Relaxed point defects in W3Fe2Si3 (P63/mcm)

Each is one defect in a periodic cell, named by the atoms that it adds and removes. Nearby atoms may have rearranged, and its site needn't be the most stable one. Unless it was free, the lattice is the bulk crystal's, which may come from another functional.

One W vacancy (Fe24Si36W35, net moment 53.8 μB), relaxed in r2SCAN:
95
Lattice="0 0 9.5369 10.6363 6.1408 0 -10.6363 6.1408 0" pbc="T T T"
Fe -7.055 4.092 0.004
Fe 0.03 4.085 0.008
Fe 7.089 4.099 0.001
Fe -7.055 8.189 0.004
Fe 0.03 8.196 0.008
Fe 7.089 8.183 0.001
W -0.802 1.472 1.192
Si 1.52 2.319 1.192
Si -2.086 3.622 1.192
Si 5 3.632 1.192
W -4.399 4.699 1.192
W 2.691 4.654 1.192
Si -6.521 6.141 1.192
W -1.852 6.141 1.192
Si 0.661 6.141 1.192
W 5.222 6.141 1.192
Si 7.752 6.141 1.192
W -4.399 7.582 1.192
W 2.691 7.628 1.192
Si 5 8.65 1.192
Si -2.086 8.659 1.192
Si 1.52 9.963 1.192
W -0.802 10.81 1.192
Fe -7.055 4.092 2.381
Fe 0.03 4.085 2.376
Fe 7.089 4.099 2.384
Fe -7.055 8.189 2.381
Fe 0.03 8.196 2.376
Fe 7.089 8.183 2.384
Si -7.778 6.141 3.496
W 0.832 1.439 3.571
Si -1.453 2.511 3.575
Si -4.993 3.633 3.577
Si 2.099 3.611 3.569
W -2.704 4.684 3.571
W 4.38 4.684 3.58
W -5.245 6.141 3.574
Si -0.645 6.141 3.573
W 1.865 6.141 3.577
Si 6.438 6.141 3.574
W 8.946 6.141 3.583
W -2.704 7.598 3.571
W 4.38 7.598 3.58
Si -4.993 8.649 3.577
Si 2.099 8.671 3.569
Si -1.453 9.771 3.575
W 0.832 10.843 3.571
Fe -7.099 4.106 4.768
Fe -0.003 4.094 4.767
Fe 7.082 4.094 4.768
Fe -7.099 8.175 4.768
Fe -0.003 8.188 4.767
Fe 7.082 8.188 4.768
W -0.847 1.459 5.961
Si 1.439 2.501 5.961
Si -2.103 3.632 5.961
Si 4.986 3.628 5.961
W -4.392 4.688 5.961
W 2.694 4.677 5.961
W -8.953 6.141 5.961
Si -6.453 6.141 5.961
W -1.864 6.141 5.961
Si 0.646 6.141 5.961
W 5.221 6.141 5.961
Si 7.731 6.141 5.961
W -4.392 7.594 5.961
W 2.694 7.605 5.961
Si -2.103 8.65 5.961
Si 4.986 8.654 5.961
Si 1.439 9.781 5.961
W -0.847 10.822 5.961
Fe -7.099 4.106 7.153
Fe -0.003 4.094 7.154
Fe 7.082 4.094 7.153
Fe -7.099 8.175 7.153
Fe -0.003 8.188 7.154
Fe 7.082 8.188 7.153
W 0.832 1.439 8.35
Si -1.453 2.511 8.346
Si -4.993 3.633 8.345
W -2.704 4.684 8.35
W 4.38 4.684 8.341
W -5.245 6.141 8.347
Si -0.645 6.141 8.349
W 1.865 6.141 8.344
Si 6.438 6.141 8.347
W 8.946 6.141 8.339
W -2.704 7.598 8.35
W 4.38 7.598 8.341
Si -4.993 8.649 8.345
Si -1.453 9.771 8.346
W 0.832 10.843 8.35
Si 2.099 3.611 8.352
Si -7.778 6.141 8.425
Si 2.099 8.671 8.352

One Fe vacancy (Fe23Si36W36, net moment 50.1 μB), relaxed in r2SCAN:
95
Lattice="0 0 9.5369 10.6363 6.1408 0 -10.6363 6.1408 0" pbc="T T T"
Fe -3.529 2.056 0
Fe 3.529 2.056 0
Fe -7.091 4.094 0.003
Fe 0 8.169 0
Si 1.393 2.561 1.141
Si -2.024 3.654 1.141
Si 0.631 6.067 1.141
W -0.839 1.448 1.195
Si 4.997 3.634 1.193
W -4.373 4.674 1.197
W 2.711 4.691 1.195
Si -6.444 6.139 1.19
W -1.872 6.144 1.195
W 5.237 6.147 1.187
Si 7.74 6.137 1.193
W -8.952 6.158 1.197
W -4.397 7.603 1.187
W 2.689 7.591 1.197
Si -2.101 8.651 1.193
Si 4.994 8.652 1.19
Si 1.451 9.772 1.19
W -0.84 10.814 1.187
Fe 0 4.094 2.332
Fe -3.531 2.065 2.379
Fe 3.522 2.051 2.379
Fe -7.091 4.094 2.384
Fe 7.091 4.094 2.385
Fe 0.009 8.166 2.379
W 0.85 1.458 3.577
Si -1.438 2.518 3.562
Si -4.997 3.633 3.577
Si 2.083 3.636 3.562
W -2.708 4.676 3.577
W 4.383 4.684 3.584
Si -7.739 6.137 3.577
W -5.233 6.145 3.574
Si -0.646 6.127 3.562
W 1.858 6.148 3.577
Si 6.447 6.141 3.573
W 8.956 6.144 3.584
W -2.702 7.594 3.584
W 4.393 7.6 3.574
Si -4.996 8.654 3.573
Si 2.1 8.652 3.577
Si -1.451 9.769 3.573
W 0.84 10.818 3.574
Fe -3.539 2.051 4.768
Fe 3.539 2.051 4.768
Fe -7.091 4.094 4.767
Fe 0 4.094 4.768
Fe 7.091 4.094 4.77
Fe 0 8.181 4.768
W -0.85 1.458 5.959
Si 1.438 2.518 5.975
Si -2.083 3.636 5.975
Si 4.997 3.633 5.96
W -4.383 4.684 5.953
W 2.708 4.676 5.959
W -8.956 6.144 5.953
Si -6.447 6.141 5.964
W -1.858 6.148 5.959
Si 0.646 6.127 5.975
W 5.233 6.145 5.963
Si 7.739 6.137 5.96
W -4.393 7.6 5.963
W 2.702 7.594 5.953
Si -2.1 8.652 5.96
Si 4.996 8.654 5.964
Si 1.451 9.769 5.964
W -0.84 10.818 5.963
Fe -3.522 2.051 7.158
Fe 3.531 2.065 7.158
Fe -7.091 4.094 7.152
Fe 0 4.094 7.205
Fe 7.091 4.094 7.153
Fe -0.009 8.166 7.158
W 0.839 1.448 8.342
Si -4.997 3.634 8.344
W -2.711 4.691 8.342
W 4.373 4.674 8.34
Si -7.74 6.137 8.344
W -5.237 6.147 8.35
W 1.872 6.144 8.342
Si 6.444 6.139 8.347
W 8.952 6.158 8.34
W -2.689 7.591 8.34
W 4.397 7.603 8.35
Si -4.994 8.652 8.347
Si 2.101 8.651 8.344
Si -1.451 9.772 8.347
W 0.84 10.814 8.35
Si -1.393 2.561 8.396
Si 2.024 3.654 8.396
Si -0.631 6.067 8.396
Fe 7.091 4.094 9.534

One Si vacancy (Fe24Si35W36, net moment 53.7 μB), relaxed in r2SCAN:
95
Lattice="0 0 9.5369 10.6363 6.1408 0 -10.6363 6.1408 0" pbc="T T T"
Fe -3.547 2.051 0.001
Fe -7.079 4.108 0.008
Fe -0.002 4.089 0.002
Fe -7.079 8.174 0.008
Fe -0.002 8.193 0.002
Fe -3.547 10.231 0.001
W -0.834 1.449 1.192
Si 1.458 2.496 1.192
Si -2.122 3.632 1.192
Si 5.005 3.607 1.192
W 2.716 4.675 1.192
W -4.457 4.806 1.192
W -8.902 6.141 1.192
W -1.864 6.141 1.192
Si 0.652 6.141 1.192
W 5.222 6.141 1.192
Si 7.731 6.141 1.192
W -4.457 7.475 1.192
W 2.716 7.606 1.192
Si -2.122 8.649 1.192
Si 5.005 8.675 1.192
Si 1.458 9.786 1.192
W -0.834 10.833 1.192
Fe -3.547 2.051 2.383
Fe -7.079 4.108 2.376
Fe -0.002 4.089 2.382
Fe -7.079 8.174 2.376
Fe -0.002 8.193 2.382
Fe -3.547 10.231 2.383
Si -7.725 6.141 3.536
W -5.231 6.141 3.527
W 0.843 1.453 3.578
Si -1.453 2.509 3.572
Si -4.994 3.635 3.575
Si 2.095 3.628 3.573
W -2.71 4.68 3.572
W 4.386 4.678 3.575
Si -0.651 6.141 3.578
W 1.859 6.141 3.577
Si 6.441 6.141 3.571
W 8.951 6.141 3.58
W -2.71 7.602 3.572
W 4.386 7.603 3.575
Si -4.994 8.646 3.575
Si 2.095 8.654 3.573
Si -1.453 9.773 3.572
W 0.843 10.829 3.578
Fe 3.542 2.048 4.766
Fe -0.002 4.092 4.768
Fe 7.088 4.097 4.768
Fe -0.002 8.19 4.768
Fe 7.088 8.185 4.768
Fe 3.542 10.234 4.766
W -0.845 1.459 5.961
Si 1.446 2.509 5.961
Si -2.105 3.633 5.961
Si 4.993 3.627 5.961
W -4.397 4.699 5.961
W 2.703 4.684 5.961
W -8.948 6.141 5.961
Si -6.447 6.141 5.961
W -1.859 6.141 5.961
Si 0.646 6.141 5.961
W 5.225 6.141 5.961
Si 7.735 6.141 5.961
W -4.397 7.583 5.961
W 2.703 7.598 5.961
Si -2.105 8.648 5.961
Si 4.993 8.655 5.961
Si 1.446 9.772 5.961
W -0.845 10.822 5.961
Fe 3.542 2.048 7.155
Fe -0.002 4.092 7.153
Fe 7.088 4.097 7.153
Fe -0.002 8.19 7.153
Fe 7.088 8.185 7.153
Fe 3.542 10.234 7.155
W 0.843 1.453 8.343
Si -1.453 2.509 8.35
Si -4.994 3.635 8.346
Si 2.095 3.628 8.348
W -2.71 4.68 8.349
W 4.386 4.678 8.346
Si -0.651 6.141 8.343
W 1.859 6.141 8.344
Si 6.441 6.141 8.35
W 8.951 6.141 8.341
W -2.71 7.602 8.349
W 4.386 7.603 8.346
Si -4.994 8.646 8.346
Si 2.095 8.654 8.348
Si -1.453 9.773 8.35
W 0.843 10.829 8.343
Si -7.725 6.141 8.385
W -5.231 6.141 8.394
